Relaxed surfaces of Sc3In2Te6 (C2/m)

Miller indices refer to the conventional cell with roughly a = 7.3 Å, b = 12.6 Å, c = 8.1 Å, beta = 107.5°. A slab's termination, or an adsorbate's site, needn't be the most stable one. Unless it was free, the lattice is the bulk crystal's, which may come from another functional.

A (001) slab (2 In, 3 Sc and 6 Te atoms), relaxed in RPBE:
11
Lattice="7.3789 0 0 -3.6894 6.3913 0 0 0 22.7901" pbc="T T F"
In 1.205 2.087 7.784
Te 6.142 2.131 9.748
Te 2.464 4.269 9.686
Te -1.225 6.386 9.748
Sc 0 0 11.395
Sc 3.628 2.166 11.395
Sc 0.061 4.225 11.395
Te 4.914 0.006 13.042
Te -2.452 4.26 13.042
Te 1.226 2.123 13.104
In 2.484 4.304 15.006

A (131) slab (8 In, 12 Sc and 24 Te atoms), relaxed in r2SCAN+rVV10:
44
Lattice="9.8343 0 0 4.5587 11.3455 0 0 0 24.2424" pbc="T T F"
Te 11.677 5.43 7.291
Te 3.599 1.717 7.382
Te 9.917 9.204 7.356
In 4.92 4.627 7.534
In 12.999 8.36 7.527
Te 6.36 7.584 7.645
Te 8.083 3.808 7.668
Te 4.592 11.325 7.653
Sc 10.78 2.751 7.841
Sc 9.091 6.489 7.866
Sc 7.282 10.351 7.908
In 10.354 9.434 10.346
In 4.005 1.896 10.374
Sc 9.823 0.016 10.572
Sc 8.057 3.788 10.591
Sc 6.332 7.536 10.587
Te 7.064 1.013 10.714
Te 10.838 2.747 10.657
Te 5.328 4.788 10.671
Te 9.077 6.575 10.678
Te 3.594 8.613 10.689
Te 7.36 10.344 10.725
Te 8.195 3.833 13.529
Te 2.624 5.849 13.517
Te 0.097 0.059 13.572
Te 4.421 2.1 13.586
Te 6.39 7.579 13.554
Te 10.741 9.618 13.564
Sc 7.203 1.059 13.652
Sc 5.436 4.831 13.67
Sc 3.652 8.657 13.655
In 1.421 2.95 13.869
In 9.464 6.758 13.896
Sc 2.702 5.841 16.334
Sc 4.48 2.096 16.401
Sc 10.728 9.704 16.377
Te 7.177 1.038 16.575
Te 5.392 4.868 16.589
Te 3.624 8.609 16.597
In 0.506 0.22 16.708
In 6.82 7.832 16.716
Te 1.827 3.13 16.86
Te 9.901 6.988 16.887
Te 8.142 10.762 16.952

A (10-1) slab (8 In, 12 Sc and 24 Te atoms), relaxed in r2SCAN+rVV10:
44
Lattice="8.8989 0 0 0 12.5054 0 0 0 24.3035" pbc="T T F"
Te 4.988 0 7.274
Te 4.926 4.167 7.395
Te 4.926 8.338 7.395
In 2.54 2.054 7.557
In 2.54 10.452 7.557
Te 8.871 0 7.664
Te 8.891 4.146 7.673
Te 8.891 8.36 7.673
Sc 6.855 2.107 7.876
Sc 6.913 6.253 7.913
Sc 6.855 10.398 7.876
In 4.465 4.169 10.391
In 4.465 8.336 10.391
Sc 0.009 0 10.614
Sc 0.006 4.124 10.599
Sc 0.006 8.382 10.599
Te 2.067 2.09 10.702
Te 6.815 2.096 10.69
Te 6.811 6.253 10.727
Te 2.067 10.416 10.702
Te 6.815 10.409 10.69
Te 2.047 6.253 10.771
Te 8.797 0 13.533
Te 4.033 0 13.576
Te 4.03 4.157 13.614
Te 8.777 4.163 13.601
Te 4.03 8.349 13.614
Te 8.777 8.343 13.601
Sc 1.939 2.129 13.705
Sc 1.936 6.253 13.69
Sc 1.939 10.376 13.705
In 6.38 2.084 13.912
In 6.38 10.422 13.912
Sc 3.932 0 16.391
Sc 3.989 4.145 16.427
Sc 3.989 8.36 16.427
Te 1.953 2.107 16.631
Te 1.973 6.253 16.639
Te 1.953 10.399 16.631
In 8.305 4.199 16.746
In 8.305 8.307 16.746
Te 5.918 2.086 16.908
Te 5.918 10.42 16.908
Te 5.857 6.253 17.03

A (110) slab (4 In, 6 Sc and 12 Te atoms), relaxed in r2SCAN+rVV10:
22
Lattice="7.2213 0 0 -1.2171 7.7886 0 0 0 25.8462" pbc="T T F"
Te 0.089 7.395 7.327
Te 5.812 2.384 8.389
In 1.099 4.682 8.431
Sc 3.533 0.731 8.539
Te 3.648 6.273 9.533
Sc 0.015 0.215 9.817
Te 2.288 1.82 10.771
In 4.874 3.569 10.913
Te -0.047 5.728 11.296
Sc 2.368 7.244 12.018
Te 5.959 1.111 12.444
Te 3.66 4.985 13.402
Sc 6.034 6.641 13.828
Te 2.444 0.368 14.55
In 4.745 2.527 14.933
Te 0.11 4.277 15.075
Sc 2.382 5.881 16.03
Te 4.754 7.612 16.313
Sc 6.086 5.366 17.308
In 1.298 1.414 17.415
Te 3.807 3.712 17.457
Te 1.091 6.49 18.519

A (010) slab (8 In, 12 Sc and 24 Te atoms), relaxed in r2SCAN+rVV10:
44
Lattice="8.8989 0 0 1.1172 12.176 0 0 0 27.4054" pbc="T T F"
Te 8.822 2.734 7.31
Te 1.194 9.442 7.31
Sc 0 0 7.889
In 2.451 3.015 9.09
In 7.565 9.161 9.09
Te 6.75 0.203 9.642
Te 7.125 5.971 9.588
Te 2.891 6.205 9.588
Te 3.266 11.973 9.642
Sc 7.301 3.094 9.718
Sc 2.715 9.082 9.718
In 0.559 6.088 11.419
Sc 0 0 11.634
Te 5.053 3.164 11.592
Sc 5.008 6.088 11.596
Te 4.963 9.012 11.592
In 4.449 0 11.749
Te 0.423 2.948 11.686
Te 9.593 9.228 11.686
Te 6.899 0.214 13.703
Sc 7.067 3.146 13.703
Te 7.201 6.044 13.703
Te 2.815 6.132 13.703
Sc 2.949 9.03 13.703
Te 3.117 11.962 13.703
In 4.449 0 15.656
Te 0.423 2.948 15.72
Te 9.593 9.228 15.72
Sc 0 0 15.771
Te 5.053 3.164 15.813
Sc 5.008 6.088 15.809
Te 4.963 9.012 15.813
In 0.559 6.088 15.987
Sc 7.301 3.094 17.688
Sc 2.715 9.082 17.688
Te 6.75 0.203 17.764
Te 7.125 5.971 17.818
Te 2.891 6.205 17.818
Te 3.266 11.973 17.764
In 2.451 3.015 18.315
In 7.565 9.161 18.315
Sc 0 0 19.517
Te 8.822 2.734 20.096
Te 1.194 9.442 20.096

A (26-1) slab (12 In, 18 Sc and 36 Te atoms), relaxed in r2SCAN+rVV10 with the first 24 atoms held:
66
Lattice="12.5121 0 0 2.0437 15.043 0 0 0 26.5767" pbc="T T F"
In 6.243 3.832 11.494
In 10.42 3.831 11.483
Te 4.122 13.496 11.913
Te 8.307 13.458 11.918
Te 12.473 13.459 11.928
Sc 4.151 7.663 12.388
Sc 8.338 7.661 12.36
Sc 12.476 7.665 12.417
Te 8.341 1.867 12.849
Te 4.18 1.83 12.864
Te 12.507 1.868 12.859
In 2.059 11.494 13.283
In 10.394 11.495 13.293
Te 2.068 6.079 13.727
Te 6.229 6.116 13.713
Te 10.415 6.078 13.718
Sc 2.071 0.285 14.216
Sc 6.258 0.283 14.188
Sc 10.445 0.281 14.16
Te 12.492 9.53 14.649
Te 4.146 9.531 14.658
Te 8.331 9.493 14.664
In 4.166 4.114 15.083
In 12.501 4.115 15.093
Te 12.58 8.04 7.231
Te 4.137 8.385 7.348
Te 8.332 8.17 7.367
In 12.791 3.115 7.905
Te 2.091 0.889 8.938
Sc 2.083 7.289 8.938
Sc 10.548 7.304 8.915
Sc 6.16 7.351 8.995
In 8.342 10.698 9.035
In 4.109 10.819 9.156
Te 10.457 1.541 9.338
Te 6.232 1.603 9.339
Te 4.184 5.632 10.238
Te 8.343 5.624 10.181
Te 12.49 5.601 10.287
Sc 0.04 0.093 10.666
Sc 4.219 0.104 10.657
Sc 8.251 0.154 10.675
Te 10.413 9.241 11.025
Te 2.059 9.221 11.055
Te 6.248 9.305 11.064
Te 6.205 13.684 15.513
Te 10.393 13.768 15.522
Te 2.04 13.748 15.552
Sc 2.159 7.792 15.902
Sc 6.19 7.842 15.92
Sc 10.369 7.853 15.911
Te 6.225 2.314 16.339
Te 10.431 2.345 16.29
Te 2.066 2.322 16.396
Te 4.177 6.343 17.238
Te 12.464 6.405 17.239
In 8.344 12.17 17.421
In 4.111 12.291 17.542
Sc 4.249 0.595 17.581
Sc 8.326 0.657 17.639
Te 8.319 7.057 17.638
Sc 12.373 0.642 17.662
In 10.131 4.831 18.671
Te 8.316 14.604 19.229
Te 4.121 14.819 19.209
Te 12.385 14.949 19.346

A (17-1) slab (14 In, 21 Sc and 42 Te atoms), relaxed in r2SCAN+rVV10 with the first 31 atoms held:
77
Lattice="8.8989 0 0 -4.7192 22.2065 0 0 0 27.9736" pbc="T T F"
In 0.559 4.666 11.695
Sc 5.008 4.677 11.732
Te 3.182 10.996 12.011
Te -0.948 11.194 11.953
Sc -2.774 17.525 12.273
Te 4.889 1.848 12.534
Te 0.119 1.649 12.593
In -1.387 8.177 12.85
Sc 3.063 8.166 12.813
Te -2.869 14.734 13.091
Te 1.212 14.474 13.168
In -0.27 21.031 13.41
Sc 4.18 21.042 13.447
Te 7.073 5.154 13.725
Te 2.943 5.353 13.667
Sc 1.117 11.683 13.987
Te 4.06 18.213 14.248
Te -0.709 18.014 14.307
Sc 6.953 2.325 14.527
In 2.504 2.336 14.564
Te 1.022 8.893 14.806
Te 5.103 8.632 14.882
In 3.621 15.189 15.124
Sc -0.828 15.2 15.161
Te -2.654 21.519 15.439
Te 2.115 21.718 15.381
Sc 5.008 5.842 15.701
Te 3.182 12.172 16.021
Te -0.948 12.371 15.963
Sc -2.774 18.69 16.241
In 1.676 18.7 16.278
Te -3.225 18.834 7.348
In 0.36 3.025 7.697
Te 2.706 9.441 7.908
Te 8.335 0.181 8.361
Sc -3.029 16.478 8.805
In -0.71 19.716 8.924
Te 1.206 13.308 9.147
Te 5.862 13.647 9.092
Sc 2.934 7.003 9.229
In 5.246 10.408 9.522
Sc 4.173 19.874 9.55
Te 2.812 4.198 9.703
Te 7.141 3.97 9.836
Sc 1.199 10.595 10.086
Te -0.718 16.876 10.308
Te 3.763 17.087 10.511
Sc 7.054 1.178 10.635
Te 5.128 7.476 10.862
Te 0.841 7.681 10.904
In 3.474 14.032 10.858
Sc -0.855 13.983 11.045
Te -2.663 20.367 11.436
Te 2.082 20.599 11.468
Te 0.152 2.767 16.506
Te 4.898 3 16.538
Sc 3.09 9.384 16.929
In -1.239 9.335 17.116
Te 1.393 15.686 17.07
Te -2.894 15.891 17.112
Sc 4.079 22.188 17.338
Te 7.37 6.279 17.463
Te 2.952 6.49 17.666
Sc 1.035 12.772 17.888
Te 3.993 19.396 18.138
Te -0.577 19.169 18.271
Sc 6.96 3.493 18.423
In 5.887 12.958 18.452
Sc -0.699 16.364 18.744
Te 1.028 10.058 18.827
Te 5.271 9.719 18.881
In 2.945 3.651 19.05
Sc 5.264 6.889 19.169
Te 7.517 0.979 19.612
Te -0.472 13.926 20.065
In 1.875 20.342 20.277
Te 5.46 4.532 20.626

A (11-1) slab (4 In, 6 Sc and 12 Te atoms), relaxed in r2SCAN+rVV10 with the first 10 atoms held:
22
Lattice="7.2213 0 0 2.3974 8.5699 0 0 0 25.6035" pbc="T T F"
Te 1.205 1.559 10.886
Te 2.405 5.512 11.073
Sc 7.255 4.031 11.875
In 8.42 8.325 11.892
Te 4.815 2.594 12.68
Te 6.029 6.493 12.924
In 2.424 0.762 13.711
Sc 3.589 5.056 13.728
Te 1.217 3.576 14.531
Te 2.417 7.528 14.717
Te 2.285 3.054 7.39
In 8.63 5.917 8.091
Sc 7.094 2.244 8.555
Te 4.911 0.533 9.098
Te 5.961 4.664 9.271
Sc 3.632 2.983 9.966
Sc 7.212 6.105 15.637
Te 4.882 4.424 16.332
Te 5.933 8.554 16.505
Sc 3.75 6.843 17.049
In 2.214 3.17 17.512
Te 8.558 6.033 18.213

A (13-1) slab (8 In, 12 Sc and 24 Te atoms), relaxed in r2SCAN+rVV10:
44
Lattice="8.8989 0 0 3.0626 11.0675 0 0 0 28.5497" pbc="T T F"
Te 6.448 5.83 7.477
Te 4.47 9.362 7.459
Te 8.288 2.022 7.55
In 1.943 3.325 8.557
In 8.917 7.184 8.631
Sc 6.889 3.754 9.303
Sc 4.927 7.374 9.294
Sc 3.114 10.911 9.254
Te 6.687 1.163 10.841
Te 2.05 1.096 10.899
Te 9.046 4.769 10.859
Te 4.758 4.858 10.934
Te 7.037 8.448 10.92
Te 2.773 8.587 10.958
Sc 8.862 2.329 12.517
Sc 6.94 6 12.512
In 4.469 2.338 12.582
Sc 4.925 9.727 12.559
In 9.432 9.766 12.609
Te 2.035 3.409 14.294
Te 6.864 3.656 14.256
Te 9.041 7.14 14.278
Te 4.941 7.319 14.269
Te 7.02 10.814 14.28
Te 11.82 10.992 14.271
In 2.53 8.366 15.941
Sc 1.959 1.065 16.038
In 4.43 4.727 15.967
Sc 8.936 4.736 16.033
Sc 7.037 8.406 15.991
Te 4.141 2.207 17.616
Te 9.188 9.546 17.592
Te 4.924 9.685 17.63
Te 8.752 2.296 17.691
Te 2.212 5.902 17.709
Te 6.849 5.969 17.65
Sc 2.01 3.311 19.246
Sc 8.848 7.222 19.296
Sc 7.034 10.758 19.256
In 3.044 10.949 19.919
In 6.956 3.74 19.992
Te 9.51 5.043 20.999
Te 2.451 1.236 21.073
Te 7.492 8.771 21.091

A (15-1) slab (10 In, 15 Sc and 30 Te atoms), relaxed in r2SCAN+rVV10 with the first 24 atoms held:
55
Lattice="8.8989 0 0 -0.8283 16.4543 0 0 0 27.9137" pbc="T T F"
In 0.559 8.797 11.634
Sc 5.008 8.812 11.67
Te 6.858 2.502 11.974
Te 2.041 2.25 12.077
Sc 3.063 12.395 12.381
In 7.512 12.409 12.416
Te 0.119 5.89 12.841
Te 4.889 6.082 12.762
Sc 1.117 16.015 13.182
Te 2.943 9.685 13.523
Te 7.073 9.494 13.602
In 4.449 3.166 13.948
Sc 0 3.18 13.983
Te 1.022 13.325 14.287
Te 5.103 13.074 14.39
In 2.504 6.778 14.73
Sc 6.953 6.763 14.694
Te 8.779 0.45 15.076
Te 4.01 0.259 15.154
Sc 5.008 10.383 15.496
Te 6.834 4.054 15.837
Te 2.065 3.862 15.916
Sc 3.063 14.003 16.297
In 7.512 13.989 16.261
Te 2.625 13.103 7.347
In 0.35 6.751 7.812
Te 1.646 0.452 8.095
Te 8.389 3.995 8.785
In 5.096 14.279 8.779
Sc 2.937 10.85 8.939
Sc 1.166 14.485 9.473
In 4.053 1.504 9.673
Te 2.814 8.117 9.709
Te 7.135 7.916 9.857
Sc 0.071 1.557 10.179
Te 5.141 11.548 10.477
Te 0.848 11.685 10.549
Sc 7.076 5.212 10.928
Te 7.912 15.283 11.245
Te 3.261 15.149 11.273
Te 0.202 7.49 16.554
Te 4.908 7.671 16.605
Sc 1.867 0.996 16.954
Te 7.379 11.075 17.139
Te 2.97 11.238 17.379
In 6.768 1.333 17.516
Sc -0.11 4.866 17.757
Te 0.887 14.783 18.009
Te 5.26 14.622 18.143
Sc 7.009 8.378 18.439
Sc 5.292 11.854 18.802
Te 0.389 2.313 18.96
In 3.013 8.565 19.106
Te 7.442 6.064 19.829
Te 5.515 9.693 20.51

A (041) slab (8 In, 12 Sc and 24 Te atoms), relaxed in r2SCAN+rVV10 with the first 18 atoms held:
44
Lattice="7.2252 0 0 -1.2532 16.248 0 0 0 26.7668" pbc="T T F"
Te 6.012 0.887 11.307
In 2.396 6.666 11.465
Te 5.992 12.484 11.632
Sc 3.613 2.406 11.941
Te -0.02 8.577 12.249
In 3.576 14.394 12.416
Te 1.213 3.926 12.574
Sc 4.792 10.142 12.872
Te 2.413 0.048 13.221
Te 2.379 11.686 13.546
Sc 0 1.592 13.894
Te 3.579 7.807 14.193
In -0.037 13.587 14.351
Te 4.812 3.157 14.517
Sc 1.18 9.327 14.826
Te 4.773 15.498 15.135
In 2.396 5.067 15.302
Te 6.006 10.847 15.46
Te 5.95 3.058 7.393
In 5.015 0.236 8.346
Te -0.174 10.587 8.311
Sc 3.684 4.035 8.664
Te 1.388 5.689 8.838
In 6.129 7.824 9.248
Te 2.39 1.669 9.372
Sc 4.675 11.632 9.36
Te 2.471 13.334 9.724
Sc 0.01 3.327 9.922
Te 3.504 9.317 10.347
Sc 1.147 10.985 10.888
Te 4.94 4.867 10.994
Te -0.148 6.867 15.773
Sc 3.646 0.748 15.879
Te 1.288 2.416 16.42
Sc 4.782 8.406 16.845
Te 1.068 14.648 17.043
Sc 0.117 0.101 17.407
Te 2.402 10.064 17.395
In 5.889 3.909 17.519
Te 3.405 6.045 17.929
Sc 1.108 7.698 18.103
In -0.223 11.498 18.421
Te 4.966 1.146 18.456
Te 6.067 8.675 19.374

A (130) slab (6 In, 9 Sc and 18 Te atoms), relaxed in r2SCAN+rVV10 with the first 13 atoms held:
33
Lattice="7.8832 0 0 3.3447 12.0568 0 0 0 25.6025" pbc="T T F"
In 5.056 0.773 11.014
In 6.171 4.798 11.024
Te 3.462 3.373 11.876
Te 4.536 7.393 11.881
Te 5.691 11.416 11.885
Sc 1.115 1.84 12.773
Sc 2.23 5.876 12.801
Sc 3.345 9.912 12.829
Te 6.651 0.336 13.718
Te 7.806 4.359 13.721
Te 8.881 8.38 13.727
In 6.171 6.954 14.578
In 7.286 10.979 14.588
In 6.875 7.086 7.367
Te 4.964 9.389 7.804
Te 4.492 5.32 8.347
Te 3.401 1.213 8.416
Sc 4.531 11.726 9.338
Sc 2.345 3.678 9.352
Sc 3.317 7.729 9.353
Te 7.732 2.204 10.096
Te 8.834 6.179 10.098
Te 9.983 10.316 10.234
Te 2.359 1.436 15.369
Te 3.509 5.573 15.504
Te 4.611 9.548 15.507
Sc 1.142 4.024 16.25
Sc 7.812 0.026 16.265
Sc 9.998 8.074 16.25
Te 8.941 10.539 17.187
Te 7.851 6.432 17.256
Te 7.379 2.363 17.799
In 5.468 4.666 18.235
